Relaxed structures: Pca21 CoAsS(010) on R-3m LaCuO2(01-12)

3 cells of CoAsS(010) on 4 of LaCuO2(01-12), with [101] along [2-1-10]; the film is strained by +3.0% and −2.2% in the plane and +0.0% along its normal. The learned potential PET-MAD placed the film on the substrate, for up to three pairs of terminations. DFT then relaxed up to 6 Å on each side of the interface, with the rest of the substrate held and the rest of the film rigid, and the same atoms of each slab alone.

The interface (48 As, 48 Co, 24 Cu, 24 La, 48 O and 48 S atoms), relaxed in r2SCAN+rVV10:
240
Lattice="-7.6638 0 0 -3.8319 -12.1079 0 0 0 53.76" pbc="T T F"
O -7.66 -7.459 7.423
O -3.828 -7.459 7.423
O -7.66 -1.405 7.423
O -3.828 -1.405 7.423
La -9.576 -6.258 7.907
La -5.744 -6.258 7.907
La -5.744 -0.204 7.907
La -1.912 -0.204 7.907
Cu -7.657 -9.144 7.998
Cu -3.825 -9.144 7.998
Cu -7.657 -3.09 7.998
Cu -3.825 -3.09 7.998
O -7.659 -10.866 8.502
O -3.827 -10.866 8.502
O -7.659 -4.812 8.502
O -3.827 -4.812 8.502
O -9.575 -6.251 10.257
O -5.743 -6.251 10.257
O -5.743 -0.198 10.257
O -1.911 -0.198 10.257
La -7.663 -10.926 10.901
La -3.832 -10.926 10.901
Cu -9.576 -7.923 10.926
Cu -5.744 -7.923 10.926
La -7.663 -4.872 10.901
La -3.832 -4.872 10.901
Cu -5.744 -1.869 10.926
Cu -1.912 -1.869 10.926
O -9.579 -9.6 11.571
O -5.747 -9.6 11.571
O -5.747 -3.546 11.571
O -1.915 -3.546 11.571
O -7.664 -11.044 13.334
O -3.832 -11.044 13.334
O -7.664 -4.99 13.334
O -3.832 -4.99 13.334
La -9.58 -9.692 13.992
La -5.748 -9.692 13.992
Cu -7.664 -6.665 13.992
Cu -3.832 -6.665 13.992
La -5.748 -3.638 13.992
La -1.916 -3.638 13.992
Cu -7.664 -0.611 13.992
Cu -3.832 -0.611 13.992
O -7.664 -8.34 14.65
O -3.832 -8.34 14.65
O -7.664 -2.286 14.65
O -3.832 -2.286 14.65
O -9.58 -9.832 16.424
O -5.748 -9.832 16.424
O -5.748 -3.777 16.424
O -1.916 -3.777 16.424
Cu -9.58 -11.506 17.081
Cu -5.748 -11.506 17.081
La -7.664 -8.479 17.081
La -3.832 -8.479 17.081
Cu -5.748 -5.452 17.081
Cu -1.916 -5.452 17.081
La -7.664 -2.425 17.081
La -3.832 -2.425 17.081
O -9.58 -7.127 17.739
O -5.748 -7.127 17.739
O -5.748 -1.073 17.739
O -1.916 -1.073 17.739
O -7.664 -8.611 19.527
O -3.801 -8.608 19.522
O -7.653 -2.614 19.5
O -3.892 -2.574 19.476
Cu -7.659 -10.303 20.118
Cu -3.857 -10.311 20.073
Cu -3.874 -4.243 20.078
La -5.724 -7.317 20.217
La -9.566 -7.25 20.184
Cu -7.627 -4.268 20.167
La -1.949 -1.318 20.186
La -5.772 -1.21 20.17
O -3.909 -11.999 20.677
O -7.655 -11.978 20.766
O -3.833 -5.881 20.764
O -7.617 -5.922 20.853
O -1.997 -1.384 22.584
O -5.787 -1.335 22.609
O -5.602 -7.193 22.676
O -9.655 -7.118 22.663
Cu -9.678 -8.885 23.004
La -3.905 -11.97 23.066
La -7.723 -11.918 23.144
O -9.668 -10.652 23.05
La -3.793 -5.633 23.145
Cu -5.668 -8.904 23.299
La -7.613 -5.875 23.253
Cu -1.822 -3.014 23.384
Cu -5.877 -2.929 23.416
O -5.794 -10.659 23.591
O -1.739 -4.695 24.192
O -5.878 -4.54 24.226
S -3.583 -3.26 25.66
S -8.344 -2.274 25.659
S -8.349 -10.475 25.835
S -7.364 -7.498 25.753
S -4.486 -6.485 25.829
S -11.184 -11.486 25.924
Co -5.377 -4.415 26.239
Co -1.646 -4.276 26.21
Co -9.184 -8.461 26.412
Co -5.447 -8.369 26.411
Co -1.523 -0.358 26.471
Co -5.46 -0.247 26.486
As -7.359 -5.43 26.892
As -6.419 -2.366 26.901
As -6.394 -10.438 26.999
As -3.503 -9.448 27.006
As -2.54 -6.382 26.962
As -3.521 -1.391 26.986
As -4.496 -4.357 28.416
As -1.589 -3.413 28.397
As -9.223 -11.459 28.544
As -8.307 -8.396 28.508
As -5.404 -7.426 28.494
As -0.643 -0.327 28.541
Co -7.36 -6.338 29.144
Co -7.281 -10.417 29.202
Co -3.52 -10.371 29.199
Co -3.454 -6.378 29.169
Co -7.306 -2.365 29.15
Co -3.523 -2.325 29.166
S -5.417 -9.325 29.807
S -10.169 -8.377 29.803
S -9.255 -5.277 29.768
S -6.335 -4.355 29.763
S -5.425 -1.28 29.794
S -2.514 -0.319 29.808
S -11.168 -11.345 31.235
S -8.248 -10.4 31.236
S -7.336 -7.309 31.235
S -4.416 -6.364 31.236
S -3.504 -3.273 31.235
S -8.248 -2.328 31.236
Co -9.214 -8.399 31.846
Co -5.382 -4.363 31.846
Co -1.55 -0.327 31.846
Co -5.431 -8.364 31.851
Co -1.599 -4.328 31.851
Co -5.431 -0.292 31.851
As -6.401 -10.412 32.565
As -3.498 -9.458 32.571
As -2.569 -6.375 32.565
As -7.33 -5.422 32.571
As -6.401 -2.34 32.565
As -3.498 -1.386 32.571
As -9.245 -11.474 34.008
As -8.314 -8.392 34.016
As -5.414 -7.438 34.008
As -4.482 -4.356 34.016
As -1.582 -3.402 34.008
As -0.65 -0.32 34.016
Co -7.298 -10.416 34.733
Co -3.515 -10.382 34.729
Co -3.467 -6.38 34.733
Co -7.347 -6.346 34.729
Co -7.298 -2.344 34.733
Co -3.515 -2.31 34.729
S -5.42 -9.325 35.344
S -10.165 -8.383 35.341
S -9.252 -5.289 35.344
S -6.333 -4.347 35.341
S -5.42 -1.253 35.344
S -2.501 -0.311 35.341
S -11.168 -11.345 36.786
S -8.248 -10.4 36.788
S -7.336 -7.309 36.786
S -4.416 -6.364 36.788
S -3.504 -3.273 36.786
S -8.248 -2.328 36.788
Co -9.214 -8.399 37.398
Co -5.431 -8.364 37.402
Co -5.382 -4.363 37.398
Co -1.599 -4.328 37.402
Co -5.431 -0.292 37.402
Co -1.55 -0.327 37.398
As -6.401 -10.412 38.116
As -3.498 -9.458 38.122
As -2.569 -6.375 38.116
As -7.33 -5.422 38.122
As -6.401 -2.34 38.116
As -3.498 -1.386 38.122
As -9.245 -11.474 39.559
As -8.314 -8.392 39.568
As -5.414 -7.438 39.559
As -4.482 -4.356 39.568
As -1.582 -3.402 39.559
As -0.65 -0.32 39.568
Co -7.298 -10.416 40.284
Co -3.515 -10.382 40.28
Co -3.467 -6.38 40.284
Co -7.347 -6.346 40.28
Co -7.298 -2.344 40.284
Co -3.515 -2.31 40.28
S -5.42 -9.325 40.895
S -10.165 -8.383 40.893
S -9.252 -5.289 40.895
S -6.333 -4.347 40.893
S -5.42 -1.253 40.895
S -2.501 -0.311 40.893
S -11.164 -11.358 42.337
S -8.262 -10.4 42.338
S -7.332 -7.322 42.337
S -4.43 -6.364 42.338
S -3.501 -3.286 42.337
S -8.262 -2.328 42.338
Co -9.197 -8.403 42.929
Co -5.431 -8.346 42.936
Co -5.365 -4.367 42.929
Co -1.599 -4.31 42.936
Co -5.431 -0.274 42.936
Co -1.533 -0.331 42.929
As -6.377 -10.405 43.621
As -3.485 -9.438 43.633
As -2.545 -6.369 43.621
As -7.316 -5.402 43.633
As -6.377 -2.333 43.621
As -3.484 -1.366 43.633
As -9.239 -11.462 45.191
As -8.294 -8.383 45.193
As -5.407 -7.426 45.191
As -4.462 -4.348 45.193
As -1.575 -3.39 45.191
As -0.63 -0.312 45.193
Co -7.226 -10.45 45.699
Co -3.533 -10.297 45.704
Co -3.394 -6.414 45.699
Co -7.365 -6.261 45.704
Co -7.226 -2.378 45.699
Co -3.533 -2.225 45.704
S -5.435 -9.427 46.382
S -10.247 -8.394 46.371
S -9.267 -5.391 46.382
S -6.415 -4.358 46.371
S -5.435 -1.355 46.382
S -2.583 -0.322 46.371

The strained slab of Pca21 CoAsS(010) alone (48 As, 48 Co and 48 S atoms), relaxed in r2SCAN+rVV10:
144
Lattice="-7.6638 0 0 -3.8319 -12.1079 0 0 0 34.56" pbc="T T F"
S -11.261 -11.478 6.938
S -7.429 -7.442 6.938
S -3.598 -3.406 6.938
S -8.4 -10.459 6.955
S -4.568 -6.423 6.955
S -8.4 -2.387 6.955
Co -9.214 -8.456 7.635
Co -5.505 -8.312 7.632
Co -5.382 -4.42 7.635
Co -1.673 -4.276 7.631
Co -1.55 -0.384 7.635
Co -5.505 -0.24 7.632
As -6.452 -10.428 8.152
As -3.552 -9.482 8.161
As -2.62 -6.392 8.152
As -7.384 -5.446 8.161
As -6.452 -2.356 8.152
As -3.552 -1.41 8.161
As -9.267 -11.46 9.697
As -8.341 -8.392 9.706
As -5.435 -7.424 9.697
As -4.509 -4.356 9.706
As -1.603 -3.388 9.697
As -0.677 -0.32 9.706
Co -7.324 -10.423 10.386
Co -3.558 -10.381 10.382
Co -3.492 -6.387 10.386
Co -7.39 -6.345 10.382
Co -7.324 -2.351 10.386
Co -3.558 -2.309 10.382
S -5.453 -9.331 11.003
S -10.204 -8.386 11.005
S -9.285 -5.295 11.003
S -6.372 -4.35 11.005
S -5.453 -1.259 11.003
S -2.54 -0.314 11.005
S -11.203 -11.348 12.45
S -8.282 -10.403 12.452
S -7.371 -7.312 12.45
S -4.451 -6.367 12.452
S -3.539 -3.276 12.45
S -8.282 -2.331 12.452
Co -9.249 -8.402 13.062
Co -5.465 -8.367 13.066
Co -5.417 -4.366 13.062
Co -1.633 -4.332 13.066
Co -5.465 -0.295 13.066
Co -1.585 -0.33 13.062
As -6.436 -10.415 13.78
As -3.533 -9.461 13.786
As -2.604 -6.379 13.78
As -7.364 -5.425 13.786
As -6.436 -2.343 13.78
As -3.533 -1.389 13.786
As -9.28 -11.477 15.224
As -8.349 -8.395 15.232
As -5.448 -7.441 15.224
As -4.517 -4.359 15.232
As -1.616 -3.405 15.224
As -0.685 -0.324 15.232
Co -7.333 -10.419 15.948
Co -3.55 -10.385 15.945
Co -3.501 -6.383 15.948
Co -7.382 -6.349 15.945
Co -7.333 -2.347 15.948
Co -3.55 -2.313 15.945
S -5.455 -9.328 16.559
S -10.2 -8.386 16.557
S -9.286 -5.292 16.559
S -6.368 -4.35 16.557
S -5.455 -1.256 16.559
S -2.536 -0.314 16.557
S -11.203 -11.348 18.002
S -8.282 -10.403 18.003
S -7.371 -7.312 18.002
S -4.451 -6.367 18.003
S -3.539 -3.276 18.002
S -8.282 -2.331 18.003
Co -9.249 -8.402 18.613
Co -5.465 -8.367 18.618
Co -5.417 -4.366 18.613
Co -1.633 -4.332 18.618
Co -5.465 -0.295 18.618
Co -1.585 -0.33 18.613
As -6.436 -10.415 19.331
As -3.533 -9.461 19.338
As -2.604 -6.379 19.331
As -7.364 -5.425 19.338
As -6.436 -2.343 19.331
As -3.533 -1.389 19.338
As -9.28 -11.477 20.775
As -8.349 -8.395 20.783
As -5.448 -7.441 20.775
As -4.517 -4.359 20.783
As -1.616 -3.405 20.775
As -0.685 -0.324 20.783
Co -7.333 -10.419 21.5
Co -3.55 -10.385 21.496
Co -3.501 -6.383 21.5
Co -7.382 -6.349 21.496
Co -7.333 -2.347 21.5
Co -3.55 -2.313 21.496
S -5.455 -9.328 22.111
S -10.2 -8.386 22.108
S -9.286 -5.292 22.111
S -6.368 -4.35 22.108
S -5.455 -1.256 22.111
S -2.536 -0.314 22.108
S -11.199 -11.361 23.553
S -8.297 -10.403 23.554
S -7.367 -7.325 23.553
S -4.465 -6.367 23.554
S -3.535 -3.289 23.553
S -8.297 -2.331 23.554
Co -9.231 -8.406 24.145
Co -5.399 -4.37 24.145
Co -1.567 -0.334 24.145
Co -5.465 -8.349 24.152
Co -1.634 -4.313 24.152
Co -5.465 -0.277 24.152
As -6.412 -10.408 24.837
As -3.519 -9.441 24.849
As -2.58 -6.372 24.837
As -7.351 -5.405 24.849
As -6.412 -2.337 24.837
As -3.519 -1.369 24.849
As -9.274 -11.465 26.406
As -8.329 -8.387 26.409
As -5.442 -7.429 26.406
As -4.497 -4.351 26.409
As -1.61 -3.393 26.406
As -0.665 -0.315 26.409
Co -7.26 -10.453 26.915
Co -3.568 -10.3 26.92
Co -3.429 -6.417 26.915
Co -7.399 -6.264 26.92
Co -7.261 -2.381 26.915
Co -3.568 -2.228 26.92
S -5.47 -9.43 27.598
S -10.282 -8.397 27.587
S -9.302 -5.394 27.598
S -6.45 -4.361 27.587
S -5.47 -1.359 27.598
S -2.618 -0.325 27.587
